Relaxed structures: I41/a SrZnF4(112) on Fd-3m Ge(111)

1 cell of SrZnF4(112) on 4 of Ge(111), with [11-1] along [1-21]; the film is strained by +4.3% and −0.1% in the plane and −2.2% along its normal. The learned potential PET-MAD placed the film on the substrate, for up to three pairs of terminations. DFT then relaxed up to 6 Å on each side of the interface, with the rest of the substrate held and the rest of the film rigid, and the same atoms of each slab alone.

The interface (48 F, 56 Ge, 4 H, 12 Sr and 12 Zn atoms), relaxed in r2SCAN+rVV10:
132
Lattice="0 6.9296 0 -8.0016 0 0 0 0 56" pbc="T T F"
H -5.991 1.156 6.999
H -1.99 1.156 6.999
H -7.991 4.621 6.999
H -3.99 4.621 6.999
Ge -5.992 1.157 8.54
Ge -1.992 1.157 8.54
Ge -7.993 4.622 8.54
Ge -3.992 4.622 8.54
Ge -7.994 2.312 9.32
Ge -3.993 2.312 9.32
Ge -5.993 5.776 9.32
Ge -1.992 5.776 9.32
Ge -7.994 2.311 11.765
Ge -3.993 2.311 11.765
Ge -5.994 5.775 11.765
Ge -1.993 5.775 11.765
Ge -7.995 0.001 12.587
Ge -3.994 0.001 12.587
Ge -5.994 3.465 12.587
Ge -1.994 3.465 12.587
Ge -4.001 0 15.036
Ge 0 0 15.036
Ge -6.001 3.465 15.036
Ge -2 3.465 15.036
Ge -6.001 1.155 15.853
Ge -2 1.155 15.853
Ge -4.001 4.62 15.853
Ge 0 4.62 15.853
Ge -6.001 1.155 18.302
Ge -2 1.155 18.302
Ge -4.001 4.62 18.302
Ge 0 4.62 18.302
Ge -4.001 2.31 19.119
Ge 0 2.31 19.119
Ge -6.001 5.775 19.119
Ge -2 5.775 19.119
Ge -4.001 2.31 21.569
Ge 0 2.31 21.569
Ge -6.001 5.775 21.569
Ge -2 5.775 21.569
Ge -4.001 0 22.386
Ge 0 0 22.386
Ge -6.001 3.465 22.386
Ge -2 3.465 22.386
Ge -7.986 0.032 24.838
Ge -5.999 3.445 24.834
Ge -1.993 3.511 24.828
Ge -4.046 6.917 24.85
Ge -2.03 1.179 25.543
Ge -7.964 4.651 25.645
Ge -4.022 4.585 25.681
Ge -6.01 1.162 25.77
Ge -2.11 1.219 27.952
Ge -4.044 4.502 28.144
Ge -7.827 4.721 28.107
Ge -5.912 1.135 28.291
Ge -2.002 5.778 28.508
Ge -0.063 2.353 28.653
Ge -3.927 2.248 29.246
Ge -5.857 5.769 29.216
F -2.197 6.028 30.319
F -0.647 2.661 30.422
F -6.034 3.333 31.476
Zn -5.825 5.242 31.619
Zn -3.668 1.773 31.67
F -7.483 6.168 32.23
Sr -7.53 1.656 32.262
Sr -1.634 5.169 32.399
F -2.124 0.735 32.561
F -5.19 1.001 32.657
F -3.125 3.324 32.724
F -5.059 5.265 33.418
F -0.172 3.614 33.456
F -0.081 0.962 34.529
F -2.187 5.536 34.619
Sr -5.761 0.142 35.032
Zn -1.894 0.491 35.006
F -3.61 1.295 35.007
Sr -3.892 3.715 35.038
F -6.118 2.646 35.33
Zn -7.834 3.503 35.368
F -1.601 2.983 35.872
F -7.297 5.28 35.857
F -4.288 5.718 36.365
F -1.561 0.243 36.904
F -6.288 0.613 37.445
F -4.244 2.941 37.419
F -7.611 3.318 37.902
Zn -5.943 2.371 38.138
Sr -1.921 2.294 38.202
Sr -7.931 5.788 38.195
Zn -3.91 5.713 38.256
F -2.24 4.765 38.505
F -3.557 0.54 38.954
F -5.608 5.148 38.982
F -0.287 0.91 39.491
F -5.561 2.365 40.03
F -0.243 5.063 40.545
F -2.287 2.735 40.571
F -3.61 5.441 41.028
Sr -3.93 0.981 41.321
Sr -5.922 4.416 41.328
Zn -1.942 4.493 41.264
Zn -7.91 0.906 41.382
F -6.241 6.887 41.632
F -1.607 0.341 42.108
F -7.557 2.663 42.08
F -4.288 3.033 42.617
F -1.561 4.487 43.156
F -4.244 0.256 43.672
F -6.288 4.857 43.697
F -7.702 0.596 44.055
Zn -5.993 6.679 44.329
Sr -7.947 3.106 44.417
Zn -4.097 3.038 44.539
Sr -1.975 6.512 44.498
F -2.353 2.155 44.89
F -5.73 2.243 45.145
F -3.573 4.737 45.244
F -0.392 5.096 45.729
F -5.66 6.495 46.207
F -0.299 2.188 46.673
F -2.516 0.171 46.835
Zn -2.168 2.095 47.043
F -3.963 2.704 47.239
Zn -0.066 4.987 47.646
Sr -4.081 5.222 47.615
Sr -6.148 1.471 47.662
F -6.418 4.002 47.929
F -1.763 4.036 47.971
F -7.811 6.72 48.297
F -4.732 0.093 48.891

The strained slab of I41/a SrZnF4(112) alone (48 F, 12 Sr and 12 Zn atoms), relaxed in r2SCAN+rVV10:
72
Lattice="0 6.9296 0 -8.0016 0 0 0 0 32" pbc="T T F"
F -1.112 3.215 6.881
F -6.037 3.523 7.467
F -4.096 6.209 7.829
F -7.429 6.228 7.865
Sr -7.705 1.833 8.105
Sr -1.762 5.02 8.146
Zn -5.786 5.238 8.145
F -1.883 0.609 8.508
Zn -3.677 1.215 8.725
F -3.32 3.138 8.932
F -5.547 1.158 9.106
F -0.17 3.751 9.552
F -5.455 5.148 10.055
F -2.265 5.494 10.515
F -0.127 1.066 10.608
F -3.487 1.152 10.874
Zn -1.749 0.259 11.229
Sr -5.905 0.217 11.347
Sr -3.873 3.725 11.27
Zn -7.863 3.58 11.433
F -6.156 2.727 11.716
F -7.582 5.413 12.044
F -1.602 3.065 12.106
F -4.289 5.753 12.603
F -1.562 0.278 13.143
F -6.289 0.648 13.684
F -4.245 2.976 13.658
F -7.612 3.354 14.141
Sr -1.922 2.329 14.44
Zn -5.944 2.406 14.377
Sr -7.933 5.824 14.434
Zn -3.911 5.749 14.494
F -2.241 4.801 14.744
F -3.558 0.576 15.193
F -5.609 5.184 15.221
F -0.289 0.946 15.73
F -5.563 2.4 16.269
F -2.288 2.77 16.81
F -0.244 5.098 16.784
F -3.612 5.476 17.267
Zn -1.943 4.529 17.503
Zn -7.912 0.941 17.621
Sr -3.932 1.017 17.56
Sr -5.923 4.452 17.567
F -6.242 6.923 17.87
F -1.608 0.377 18.347
F -7.559 2.698 18.319
F -4.289 3.068 18.856
F -1.562 4.523 19.395
F -4.245 0.291 19.91
F -6.289 4.893 19.936
F -7.703 0.632 20.294
Zn -5.994 6.715 20.568
Sr -7.948 3.142 20.656
Sr -1.976 6.547 20.737
Zn -4.098 3.073 20.778
F -2.354 2.19 21.129
F -5.731 2.278 21.383
F -3.574 4.772 21.483
F -0.393 5.131 21.968
F -5.661 6.53 22.446
F -0.3 2.224 22.912
F -2.517 0.207 23.074
Zn -2.17 2.131 23.282
F -3.964 2.739 23.478
Sr -6.149 1.506 23.901
Zn -0.067 5.022 23.884
Sr -4.082 5.258 23.854
F -6.419 4.038 24.168
F -1.764 4.072 24.21
F -7.812 6.755 24.535
F -4.733 0.128 25.13
